Relaxed structures from a DFT study of Se on Si's site at the triple Shockley stacking fault (5,3) on (0001) in SiC (P63mc); 4H polytype

They can include metastable forms, forms that only their symmetry keeps from distorting, and reference structures, such as a clean host or a free molecule. Many lattices were held, and may come from another functional. Learned potentials proposed many of the starting structures, and made any amorphous part.

A periodic cell with the fault and a point defect at one site (144 C, 1 Se and 143 Si atoms), relaxed in r2SCAN:
288
Lattice="9.2277 -5.3276 0 0 10.6552 0 -1.538 -0.8879 30.1988" pbc="T T T"
Si 4.615 -2.665 0.007
Si 7.646 -2.641 0.006
Si 3.11 0.014 0.012
Si 6.156 0.005 0.004
Si 1.567 2.686 0.012
Si 0 5.329 0.007
Si 3.082 5.329 0.004
Si 1.536 7.942 0.007
Se 0.477 0.276 0.183
C 4.617 -2.665 1.904
C 7.691 -2.665 1.903
C 3.089 -0.007 1.908
C 6.156 -0.001 1.902
C 1.538 2.678 1.908
C 4.614 2.664 1.895
C 7.689 2.66 1.897
C 0.001 5.33 1.904
C 3.077 5.332 1.903
C 6.148 5.329 1.896
C 1.538 7.993 1.903
C 0.002 0.001 2.042
Si 6.151 -3.558 2.527
Si 4.626 -0.893 2.533
Si 7.692 -0.882 2.528
Si 3.079 1.777 2.525
Si 6.151 1.775 2.522
Si 4.613 4.439 2.522
Si 7.652 4.418 2.528
Si 1.54 4.453 2.533
Si -0.006 7.105 2.527
Si 3.082 7.102 2.528
Si 1.581 -0.908 2.579
Si 0.005 1.823 2.579
C 6.154 -3.552 4.416
C 1.547 -0.892 4.444
C 4.619 -0.889 4.42
C 7.693 -0.886 4.417
C 0.001 1.786 4.444
C 3.077 1.776 4.414
C 6.152 1.777 4.413
C 1.54 4.445 4.421
C 4.615 4.439 4.413
C 7.69 4.44 4.42
C 0.002 7.105 4.416
C 3.079 7.105 4.417
Si 4.616 0.888 5.048
Si 7.69 0.891 5.047
Si 3.078 3.554 5.048
Si 6.15 3.55 5.05
Si 4.616 6.214 5.048
Si 7.686 -4.44 5.054
Si 3.088 -1.78 5.062
Si 6.156 -1.776 5.05
Si 1.545 0.892 5.06
Si 0.002 3.565 5.062
Si 1.54 6.219 5.05
Si -0.002 8.876 5.054
C 7.69 -4.44 6.944
C 3.081 -1.777 6.949
C 6.155 -1.776 6.942
C 1.54 0.889 6.947
C 4.615 0.888 6.941
C 7.69 0.889 6.94
C 0.001 3.556 6.948
C 3.077 3.552 6.941
C 6.151 3.551 6.941
C 1.54 6.218 6.942
C 4.615 6.215 6.941
C 0 8.88 6.944
Si 6.152 -3.551 7.567
Si 1.54 -0.889 7.569
Si 4.618 -0.887 7.569
Si 7.69 -0.885 7.569
Si 0 1.778 7.569
Si 3.078 1.777 7.568
Si 6.152 1.776 7.566
Si 1.541 4.443 7.569
Si 4.614 4.44 7.567
Si 7.689 4.439 7.568
Si 0.001 7.104 7.568
Si 3.078 7.102 7.57
C 6.152 -3.551 9.453
C 1.539 -0.888 9.453
C 4.615 -0.887 9.454
C 7.69 -0.887 9.454
C 0 1.776 9.453
C 3.077 1.777 9.453
C 6.152 1.776 9.452
C 1.539 4.441 9.454
C 4.614 4.44 9.452
C 7.69 4.44 9.453
C 0.001 7.104 9.453
C 3.077 7.103 9.454
Si 4.615 -2.663 10.08
Si 7.69 -2.663 10.08
Si 0 0 10.08
Si 3.077 0.001 10.08
Si 6.153 0.001 10.081
Si 1.539 2.664 10.08
Si 4.615 2.664 10.08
Si 7.69 2.664 10.08
Si 0.001 5.328 10.08
Si 3.077 5.328 10.081
Si 6.152 5.328 10.08
Si 1.539 7.992 10.08
C 4.614 -2.663 11.966
C 7.69 -2.663 11.966
C 0 0 11.966
C 3.076 0.001 11.966
C 6.152 0.001 11.966
C 1.538 2.664 11.966
C 4.614 2.665 11.966
C 7.69 2.664 11.965
C 0.001 5.328 11.966
C 3.077 5.328 11.966
C 6.152 5.328 11.965
C 1.538 7.992 11.966
Si 7.69 -4.439 12.592
Si 3.076 -1.775 12.592
Si 6.152 -1.775 12.592
Si 1.538 0.888 12.592
Si 4.614 0.889 12.592
Si 7.69 0.889 12.592
Si 0 3.552 12.592
Si 3.076 3.552 12.592
Si 6.152 3.552 12.592
Si 1.538 6.216 12.593
Si 4.614 6.216 12.592
Si 0 8.88 12.592
C 7.69 -4.439 14.478
C 3.076 -1.775 14.478
C 6.152 -1.776 14.478
C 1.538 0.888 14.478
C 4.614 0.888 14.478
C 7.69 0.888 14.478
C 0 3.552 14.478
C 3.076 3.552 14.478
C 6.152 3.552 14.478
C 1.538 6.216 14.478
C 4.614 6.216 14.478
C 0 8.88 14.478
Si 6.152 -3.551 15.104
Si 1.538 -0.888 15.104
Si 4.614 -0.887 15.104
Si 7.69 -0.888 15.104
Si 0 1.776 15.104
Si 3.076 1.776 15.104
Si 6.152 1.776 15.104
Si 1.538 4.44 15.104
Si 4.614 4.44 15.104
Si 7.689 4.44 15.104
Si 0 7.104 15.105
Si 3.076 7.104 15.104
C 6.151 -3.552 16.989
C 1.537 -0.888 16.989
C 4.613 -0.888 16.989
C 7.689 -0.888 16.989
C -0.001 1.776 16.989
C 3.075 1.776 16.989
C 6.151 1.776 16.989
C 1.537 4.44 16.989
C 4.613 4.44 16.989
C 7.689 4.44 16.989
C -0.001 7.104 16.989
C 3.075 7.104 16.989
Si 4.613 -2.664 17.62
Si 7.688 -2.664 17.62
Si -0.001 0 17.62
Si 3.075 0 17.62
Si 6.151 0 17.619
Si 1.536 2.664 17.62
Si 4.612 2.664 17.62
Si 7.688 2.664 17.62
Si -0.001 5.328 17.62
Si 3.075 5.328 17.62
Si 6.151 5.327 17.62
Si 1.537 7.991 17.62
C 4.611 -2.665 19.51
C 7.687 -2.665 19.511
C -0.003 -0.001 19.511
C 3.073 -0.001 19.511
C 6.149 -0.001 19.509
C 1.535 2.663 19.511
C 4.611 2.663 19.51
C 7.687 2.663 19.511
C -0.003 5.327 19.51
C 3.073 5.327 19.51
C 6.149 5.326 19.511
C 1.535 7.99 19.511
Si 6.149 -3.553 20.135
Si 1.535 -0.889 20.136
Si 4.611 -0.889 20.134
Si 7.687 -0.889 20.135
Si -0.003 1.775 20.136
Si 3.073 1.775 20.135
Si 6.149 1.774 20.135
Si 1.535 4.439 20.134
Si 4.61 4.438 20.135
Si 7.687 4.438 20.136
Si -0.003 7.102 20.135
Si 3.073 7.102 20.135
C 6.147 -3.554 22.021
C 1.533 -0.89 22.021
C 4.609 -0.89 22.018
C 7.685 -0.89 22.019
C -0.005 1.774 22.021
C 3.072 1.774 22.02
C 6.147 1.773 22.019
C 1.534 4.438 22.018
C 4.609 4.438 22.019
C 7.685 4.438 22.021
C -0.005 7.101 22.021
C 3.071 7.101 22.02
Si 7.685 -4.442 22.647
Si 3.073 -1.778 22.645
Si 6.147 -1.777 22.646
Si 1.534 0.886 22.648
Si 4.61 0.885 22.647
Si 7.685 0.885 22.647
Si 6.146 3.549 22.645
Si -0.004 3.551 22.645
Si 3.071 3.55 22.646
Si 1.534 6.212 22.646
Si 4.609 6.213 22.647
Si -0.005 8.877 22.647
C 7.684 -4.441 24.534
C 3.075 -1.778 24.53
C 6.146 -1.777 24.531
C 1.534 0.886 24.534
C 4.609 0.884 24.53
C 7.685 0.885 24.532
C 6.144 3.547 24.527
C -0.003 3.552 24.53
C 3.07 3.55 24.53
C 1.534 6.212 24.531
C 4.608 6.213 24.532
C -0.005 8.876 24.534
Si 4.611 -2.667 25.165
Si 7.687 -2.659 25.157
Si -0.004 -0.002 25.16
Si 3.074 -0.003 25.165
Si 6.147 -0.001 25.166
Si 1.534 2.664 25.165
Si 4.605 2.659 25.163
Si 7.678 2.66 25.162
Si -0.004 5.327 25.165
Si 3.072 5.324 25.166
Si 6.143 5.32 25.162
Si 1.54 7.987 25.157
C 7.689 -2.652 27.048
C 4.604 2.658 27.043
C 1.547 7.985 27.048
C 4.614 -2.667 27.058
C -0.006 -0.003 27.06
C 3.073 -0.005 27.056
C 6.148 0 27.059
C 1.532 2.664 27.056
C 7.677 2.659 27.052
C -0.003 5.329 27.059
C 3.074 5.324 27.059
C 6.141 5.319 27.051
Si 7.669 -4.434 27.629
Si -0.005 8.859 27.629
Si 3.08 -1.777 27.687
Si 6.148 -1.774 27.683
Si 1.542 0.89 27.68
Si 4.609 0.89 27.686
Si 7.685 0.889 27.686
Si 3.075 3.547 27.686
Si 6.139 3.545 27.712
Si 0.001 3.556 27.687
Si 1.538 6.212 27.683
Si 4.612 6.212 27.686
C 7.663 -4.281 29.497
C 6.074 3.507 29.541
C 0.124 8.778 29.497
C 3.097 -1.781 29.575
C 6.152 -1.765 29.573
C 1.553 0.896 29.559
C 4.611 0.875 29.574
C 7.681 0.884 29.575
C 0.007 3.573 29.575
C 3.063 3.556 29.574
C 1.547 6.211 29.574
C 4.606 6.21 29.575
Si 3.086 1.782 30.193
Si 6.143 1.8 30.189
Si 4.63 4.42 30.188

A periodic cell with the fault and a point defect at one site (144 C, 1 Se and 143 Si atoms), relaxed in r2SCAN:
288
Lattice="9.2277 -5.3276 0 0 10.6552 0 -1.538 -0.8879 30.1988" pbc="T T T"
Si 4.619 -2.666 0.008
Si 7.673 -2.617 0.011
Si 3.128 -0.007 0.012
Si 6.153 0 0.007
Si 7.658 2.625 0.011
Si 1.558 2.712 0.012
Si 4.611 2.662 0.007
Si 0 5.333 0.008
Si 3.077 5.329 0.007
Si 6.102 5.32 0.011
Si 1.57 7.953 0.012
C 4.617 -2.664 1.904
C 7.692 -2.657 1.905
C 3.084 -0.002 1.905
C 6.154 0 1.905
C 1.541 2.671 1.905
C 4.615 2.664 1.904
C 7.687 2.661 1.905
C 0.002 5.33 1.904
C 3.078 5.329 1.905
C 6.148 5.325 1.905
C 1.545 7.989 1.906
C 0.003 0.001 2.081
Si 6.154 -3.551 2.53
Si 4.621 -0.89 2.533
Si 7.692 -0.882 2.533
Si 3.079 1.777 2.53
Si 6.149 1.774 2.533
Si 1.54 4.446 2.533
Si 4.611 4.438 2.533
Si 0.002 7.104 2.53
Si 3.083 7.101 2.533
Si 1.567 -0.902 2.555
Si 0.003 1.807 2.555
Si 7.666 4.426 2.554
C 6.155 -3.552 4.418
C 1.55 -0.893 4.435
C 4.618 -0.889 4.421
C 7.693 -0.885 4.42
C 0.002 1.788 4.435
C 3.077 1.776 4.418
C 6.151 1.775 4.42
C 1.54 4.443 4.42
C 4.614 4.438 4.42
C 7.682 4.435 4.435
C 0.002 7.105 4.418
C 3.081 7.103 4.421
Si 7.69 -4.438 5.055
Si 3.086 -1.78 5.061
Si 6.156 -1.776 5.052
Si 1.542 0.889 5.055
Si 4.615 0.887 5.051
Si 7.691 0.89 5.051
Si 6.146 3.548 5.061
Si 0.002 3.562 5.061
Si 3.076 3.552 5.051
Si 1.541 6.218 5.052
Si 4.617 6.214 5.051
Si 0.002 8.878 5.055
C 7.691 -4.439 6.946
C 3.081 -1.778 6.95
C 6.154 -1.776 6.944
C 1.539 0.888 6.946
C 4.614 0.887 6.944
C 7.69 0.889 6.944
C 0.001 3.556 6.95
C 3.076 3.552 6.944
C 6.149 3.55 6.95
C 1.539 6.217 6.944
C 4.616 6.215 6.944
C 0.001 8.879 6.946
Si 6.153 -3.551 7.57
Si 1.54 -0.888 7.57
Si 4.617 -0.888 7.571
Si 7.69 -0.886 7.571
Si 0.001 1.777 7.57
Si 3.077 1.776 7.57
Si 6.152 1.775 7.571
Si 1.54 4.442 7.571
Si 4.613 4.44 7.571
Si 7.69 4.439 7.57
Si 0.001 7.104 7.57
Si 3.078 7.102 7.571
C 6.152 -3.552 9.455
C 1.538 -0.888 9.455
C 4.615 -0.888 9.456
C 7.69 -0.887 9.457
C 0 1.776 9.455
C 3.076 1.776 9.455
C 6.152 1.775 9.456
C 1.539 4.44 9.456
C 4.613 4.44 9.456
C 7.69 4.44 9.455
C 0 7.104 9.455
C 3.076 7.103 9.456
Si 4.614 -2.664 10.082
Si 7.69 -2.664 10.082
Si 0 0 10.082
Si 3.076 0 10.082
Si 6.152 0 10.084
Si 1.538 2.664 10.082
Si 4.614 2.664 10.082
Si 7.69 2.664 10.082
Si 0 5.328 10.082
Si 3.076 5.328 10.084
Si 6.152 5.328 10.082
Si 1.538 7.992 10.082
C 4.614 -2.663 11.969
C 7.69 -2.663 11.968
C 0 0.001 11.968
C 3.076 0.001 11.968
C 6.152 0.001 11.969
C 1.538 2.664 11.968
C 4.614 2.664 11.968
C 7.69 2.665 11.968
C 0 5.328 11.969
C 3.076 5.328 11.969
C 6.152 5.328 11.968
C 1.538 7.992 11.968
Si 7.69 -4.439 12.594
Si 3.076 -1.775 12.594
Si 6.152 -1.775 12.595
Si 1.538 0.888 12.594
Si 4.614 0.889 12.595
Si 7.69 0.889 12.595
Si 0 3.552 12.594
Si 3.076 3.552 12.595
Si 6.152 3.552 12.594
Si 1.538 6.216 12.595
Si 4.614 6.216 12.595
Si 0 8.88 12.594
C 7.69 -4.439 14.481
C 3.076 -1.775 14.481
C 6.152 -1.775 14.481
C 1.538 0.889 14.481
C 4.614 0.889 14.481
C 7.69 0.889 14.481
C 0 3.553 14.481
C 3.076 3.553 14.481
C 6.152 3.553 14.481
C 1.538 6.217 14.481
C 4.614 6.216 14.481
C 0 8.88 14.481
Si 6.152 -3.551 15.106
Si 1.538 -0.887 15.106
Si 4.614 -0.887 15.106
Si 7.69 -0.887 15.106
Si 0 1.777 15.106
Si 3.076 1.777 15.106
Si 6.152 1.777 15.107
Si 1.538 4.441 15.106
Si 4.614 4.44 15.106
Si 7.69 4.441 15.107
Si 0 7.105 15.106
Si 3.076 7.104 15.106
C 6.152 -3.551 16.992
C 1.538 -0.887 16.992
C 4.614 -0.887 16.992
C 7.69 -0.887 16.992
C 0 1.777 16.992
C 3.076 1.777 16.992
C 6.152 1.777 16.992
C 1.538 4.44 16.992
C 4.614 4.44 16.992
C 7.69 4.44 16.992
C 0 7.104 16.992
C 3.076 7.104 16.992
Si 4.614 -2.663 17.622
Si 7.69 -2.663 17.623
Si 0 0.001 17.623
Si 3.075 0.001 17.622
Si 6.152 0.001 17.622
Si 1.538 2.664 17.622
Si 4.614 2.664 17.623
Si 7.69 2.665 17.623
Si 0 5.329 17.622
Si 3.076 5.328 17.622
Si 6.152 5.328 17.623
Si 1.538 7.992 17.623
C 4.614 -2.664 19.513
C 7.69 -2.663 19.514
C 0 0.001 19.514
C 3.075 0 19.513
C 6.152 0.001 19.513
C 1.537 2.664 19.513
C 4.613 2.664 19.514
C 7.69 2.665 19.514
C 0 5.329 19.513
C 3.076 5.328 19.513
C 6.152 5.328 19.514
C 1.538 7.992 19.514
Si 6.152 -3.551 20.138
Si 1.537 -0.888 20.138
Si 4.613 -0.888 20.135
Si 7.69 -0.887 20.137
Si 0 1.776 20.138
Si 3.075 1.776 20.137
Si 6.151 1.776 20.138
Si 1.538 4.44 20.135
Si 4.614 4.44 20.138
Si 7.689 4.44 20.139
Si 0 7.104 20.138
Si 3.076 7.104 20.137
C 6.151 -3.552 22.024
C 1.537 -0.888 22.024
C 4.613 -0.888 22.018
C 7.689 -0.887 22.023
C -0.001 1.776 22.024
C 3.074 1.775 22.023
C 6.151 1.776 22.024
C 1.537 4.44 22.018
C 4.613 4.44 22.024
C 7.689 4.44 22.025
C -0.001 7.104 22.024
C 3.076 7.103 22.022
Si 3.077 -1.776 22.647
Si 6.15 -1.774 22.647
Si 4.612 0.886 22.647
Si 0 3.553 22.646
Si 3.073 3.552 22.647
Si 1.538 6.214 22.647
Si 7.689 -4.439 22.651
Si 1.537 0.888 22.65
Si 7.689 0.889 22.65
Si 6.151 3.552 22.651
Si 4.614 6.215 22.65
Si -0.001 8.879 22.651
C 7.689 -4.437 24.539
C 3.08 -1.776 24.53
C 6.149 -1.772 24.53
C 1.536 0.888 24.537
C 4.611 0.884 24.53
C 7.689 0.889 24.537
C 0.002 3.556 24.53
C 3.071 3.552 24.53
C 6.149 3.551 24.538
C 1.54 6.212 24.53
C 4.614 6.215 24.537
C 0.001 8.878 24.539
Si 4.616 -2.664 25.167
Si 7.689 -2.652 25.156
Si 0 0 25.17
Si 3.074 -0.002 25.167
Si 6.15 0.002 25.167
Si 1.535 2.664 25.166
Si 4.603 2.658 25.155
Si 7.689 2.664 25.17
Si 0.001 5.33 25.167
Si 3.077 5.326 25.167
Si 6.151 5.328 25.17
Si 1.547 7.986 25.156
C 7.69 -2.64 27.038
C 4.593 2.652 27.037
C 1.559 7.98 27.038
C 4.621 -2.665 27.06
C -0.003 -0.001 27.068
C 3.071 -0.005 27.06
C 6.149 0.007 27.06
C 1.531 2.663 27.06
C 7.689 2.668 27.068
C 0.002 5.335 27.06
C 3.08 5.323 27.06
C 6.155 5.326 27.068
Si 7.69 -4.406 27.657
Si 3.085 -1.78 27.686
Si 6.151 -1.766 27.686
Si 1.537 0.888 27.691
Si 4.605 0.883 27.686
Si 7.69 0.889 27.691
Si 3.067 3.547 27.686
Si 6.122 3.535 27.657
Si 0 3.562 27.686
Si 1.546 6.211 27.686
Si 4.615 6.215 27.691
Si 0.029 8.863 27.657
C 7.692 -4.206 29.513
C 5.945 3.432 29.511
C 0.204 8.765 29.513
C 3.108 -1.784 29.573
C 6.144 -1.745 29.573
C 1.534 0.886 29.58
C 4.592 0.864 29.573
C 7.691 0.894 29.58
C 3.045 3.545 29.573
C 0.009 3.583 29.573
C 1.561 6.194 29.573
C 4.619 6.213 29.58
Se -1.535 -0.886 30.183

A periodic cell with the fault and a point defect at one site (144 C, 1 Se and 143 Si atoms), relaxed in r2SCAN:
288
Lattice="9.2277 -5.3276 0 0 10.6552 0 -1.538 -0.8879 30.1988" pbc="T T T"
Si 7.674 -2.627 0.011
Si 3.132 -0.001 0.013
Si 6.151 -0.009 0.005
Si 9.225 0.005 0.006
Si 7.647 2.624 0.001
Si 1.565 2.713 0.013
Si 4.611 2.662 0.002
Si 3.068 5.331 0.005
Si 6.096 5.31 0.001
Si 1.562 7.959 0.011
Si 4.617 7.987 0.006
C 4.618 -2.663 1.902
C 7.695 -2.659 1.904
C 3.089 0.001 1.905
C 6.157 0 1.902
C 1.546 2.675 1.905
C 4.616 2.666 1.9
C 7.688 2.663 1.898
C 0.003 5.331 1.902
C 3.078 5.332 1.902
C 6.15 5.327 1.898
C 1.545 7.993 1.904
C 0.019 0.011 2.073
Si 6.155 -3.552 2.526
Si 4.625 -0.889 2.532
Si 7.694 -0.881 2.53
Si 3.082 1.78 2.53
Si 6.151 1.775 2.528
Si 1.542 4.45 2.532
Si 4.613 4.44 2.528
Si 7.671 4.429 2.542
Si 0.001 7.107 2.526
Si 3.084 7.104 2.531
Si 1.573 -0.898 2.556
Si 0.009 1.812 2.556
C 6.157 -3.55 4.414
C 1.553 -0.891 4.434
C 4.62 -0.887 4.419
C 7.695 -0.883 4.417
C 0.005 1.791 4.434
C 3.079 1.778 4.416
C 6.153 1.778 4.416
C 1.541 4.446 4.419
C 4.616 4.441 4.416
C 7.687 4.439 4.425
C 0.003 7.108 4.414
C 3.082 7.106 4.418
Si 6.158 -1.774 5.049
Si 4.617 0.889 5.049
Si 7.692 0.892 5.048
Si 3.078 3.555 5.049
Si 1.542 6.221 5.049
Si 4.618 6.216 5.048
Si 7.693 -4.436 5.051
Si 3.088 -1.778 5.06
Si 1.544 0.892 5.053
Si 0.004 3.564 5.059
Si 6.15 3.551 5.054
Si 0.004 8.881 5.051
C 7.692 -4.438 6.942
C 3.082 -1.776 6.948
C 6.156 -1.774 6.941
C 1.54 0.89 6.943
C 4.616 0.889 6.941
C 7.692 0.891 6.94
C 0.003 3.558 6.948
C 3.077 3.554 6.941
C 6.152 3.553 6.944
C 1.541 6.219 6.941
C 4.617 6.217 6.94
C 0.002 8.881 6.942
Si 6.154 -3.55 7.566
Si 1.541 -0.887 7.567
Si 4.618 -0.887 7.568
Si 7.692 -0.884 7.568
Si 0.002 1.779 7.567
Si 3.078 1.778 7.567
Si 6.153 1.777 7.567
Si 1.541 4.444 7.568
Si 4.615 4.441 7.567
Si 7.691 4.441 7.566
Si 0.002 7.106 7.566
Si 3.079 7.104 7.568
C 6.152 -3.55 9.452
C 1.539 -0.887 9.452
C 4.616 -0.886 9.453
C 7.69 -0.886 9.453
C 0.001 1.778 9.452
C 3.077 1.777 9.452
C 6.153 1.777 9.453
C 1.539 4.442 9.453
C 4.614 4.441 9.453
C 7.691 4.441 9.452
C 0.001 7.105 9.452
C 3.077 7.104 9.454
Si 4.615 -2.662 10.079
Si 7.69 -2.662 10.079
Si 0.001 0.002 10.079
Si 3.077 0.001 10.079
Si 6.152 0.002 10.08
Si 1.539 2.666 10.079
Si 4.615 2.665 10.079
Si 7.691 2.665 10.079
Si 0.001 5.329 10.079
Si 3.077 5.329 10.08
Si 6.153 5.329 10.079
Si 1.539 7.993 10.079
C 4.614 -2.663 11.966
C 7.69 -2.663 11.965
C 0 0.001 11.965
C 3.076 0.001 11.965
C 6.152 0.001 11.966
C 1.538 2.665 11.965
C 4.614 2.665 11.965
C 7.69 2.665 11.965
C 0 5.329 11.965
C 3.076 5.328 11.966
C 6.152 5.329 11.965
C 1.538 7.992 11.965
Si 7.689 -4.439 12.591
Si 3.075 -1.775 12.592
Si 6.151 -1.775 12.592
Si 1.537 0.889 12.591
Si 4.613 0.889 12.592
Si 7.69 0.889 12.592
Si 0 3.553 12.591
Si 3.076 3.552 12.592
Si 6.151 3.553 12.591
Si 1.538 6.216 12.592
Si 4.614 6.216 12.592
Si 0 8.88 12.591
C 7.689 -4.44 14.478
C 3.075 -1.776 14.478
C 6.151 -1.776 14.478
C 1.537 0.888 14.478
C 4.613 0.888 14.478
C 7.689 0.888 14.478
C -0.001 3.552 14.478
C 3.075 3.551 14.478
C 6.151 3.552 14.477
C 1.537 6.216 14.478
C 4.613 6.215 14.478
C -0.001 8.879 14.478
Si 6.151 -3.552 15.103
Si 1.536 -0.888 15.103
Si 4.613 -0.888 15.103
Si 7.689 -0.888 15.103
Si -0.001 1.776 15.103
Si 3.075 1.776 15.104
Si 6.151 1.776 15.103
Si 1.537 4.439 15.103
Si 4.613 4.439 15.103
Si 7.689 4.44 15.103
Si -0.001 7.103 15.103
Si 3.075 7.103 15.103
C 6.15 -3.553 16.989
C 1.536 -0.889 16.989
C 4.612 -0.889 16.989
C 7.688 -0.889 16.989
C -0.002 1.775 16.989
C 3.074 1.775 16.989
C 6.15 1.775 16.989
C 1.536 4.439 16.989
C 4.612 4.439 16.989
C 7.688 4.439 16.989
C -0.002 7.103 16.989
C 3.074 7.102 16.989
Si 4.612 -2.665 17.619
Si 7.688 -2.665 17.619
Si -0.002 -0.001 17.62
Si 3.073 -0.001 17.619
Si 6.15 -0.001 17.619
Si 1.536 2.662 17.619
Si 4.612 2.663 17.619
Si 7.688 2.663 17.62
Si -0.002 5.327 17.619
Si 3.074 5.326 17.619
Si 6.15 5.327 17.62
Si 1.536 7.99 17.619
C 4.611 -2.667 19.509
C 7.686 -2.666 19.511
C -0.004 -0.003 19.511
C 3.072 -0.003 19.509
C 6.148 -0.002 19.51
C 1.534 2.661 19.509
C 4.61 2.661 19.511
C 7.686 2.662 19.511
C -0.004 5.326 19.509
C 3.073 5.325 19.51
C 6.148 5.325 19.511
C 1.534 7.989 19.511
Si 6.148 -3.555 20.135
Si 1.534 -0.891 20.135
Si 4.61 -0.891 20.132
Si 7.686 -0.89 20.134
Si -0.004 1.773 20.135
Si 3.071 1.773 20.134
Si 6.148 1.773 20.135
Si 1.533 4.437 20.132
Si 4.61 4.437 20.135
Si 7.686 4.437 20.136
Si -0.004 7.101 20.135
Si 3.072 7.1 20.134
C 6.146 -3.556 22.021
C 1.532 -0.892 22.021
C 4.608 -0.893 22.015
C 7.684 -0.891 22.02
C -0.006 1.772 22.021
C 3.069 1.771 22.019
C 6.146 1.772 22.02
C 1.532 4.436 22.015
C 4.608 4.436 22.02
C 7.684 4.436 22.022
C -0.006 7.1 22.021
C 3.071 7.099 22.019
Si 7.684 -4.443 22.648
Si 3.072 -1.78 22.644
Si 6.145 -1.778 22.644
Si 1.532 0.884 22.646
Si 4.607 0.881 22.643
Si 7.684 0.885 22.647
Si -0.005 3.55 22.644
Si 3.067 3.549 22.642
Si 6.145 3.548 22.648
Si 1.533 6.21 22.644
Si 4.609 6.211 22.647
Si -0.006 8.875 22.648
C 7.684 -4.442 24.536
C 3.074 -1.781 24.528
C 6.144 -1.777 24.529
C 1.531 0.884 24.533
C 4.606 0.878 24.525
C 7.683 0.885 24.534
C 3.064 3.549 24.524
C 6.142 3.546 24.535
C -0.005 3.551 24.528
C 1.534 6.209 24.529
C 4.609 6.211 24.534
C -0.005 8.874 24.536
Si 4.595 2.652 25.149
Si 4.61 -2.668 25.164
Si 7.684 -2.658 25.155
Si -0.005 -0.004 25.165
Si 3.069 -0.006 25.163
Si 6.144 -0.002 25.164
Si 1.529 2.66 25.163
Si 7.683 2.66 25.168
Si -0.005 5.326 25.164
Si 3.071 5.321 25.164
Si 6.146 5.322 25.168
Si 1.54 7.983 25.155
C 7.684 -2.647 27.04
C 4.58 2.644 27.024
C 1.55 7.978 27.04
C 4.615 -2.669 27.057
C -0.006 -0.004 27.064
C 3.065 -0.01 27.056
C 6.144 0.003 27.058
C 1.524 2.659 27.056
C 7.682 2.665 27.067
C -0.004 5.331 27.057
C 3.074 5.32 27.058
C 6.149 5.32 27.067
Si 7.686 -4.416 27.654
Si 3.08 -1.784 27.684
Si 6.146 -1.77 27.683
Si 1.534 0.886 27.688
Si 4.598 0.878 27.682
Si 7.684 0.887 27.689
Si 3.06 3.542 27.682
Si 6.106 3.525 27.657
Si -0.005 3.559 27.684
Si 1.54 6.208 27.683
Si 4.61 6.211 27.689
Si 0.019 8.864 27.654
C 7.707 -4.233 29.523
C 5.897 3.404 29.487
C 0.188 8.791 29.523
C 3.104 -1.789 29.571
C 6.146 -1.756 29.571
C 1.536 0.887 29.577
C 4.586 0.851 29.569
C 7.686 0.895 29.578
C 3.03 3.546 29.569
C 0.003 3.582 29.571
C 1.553 6.201 29.571
C 4.618 6.209 29.578
Se -1.522 -0.878 30.184
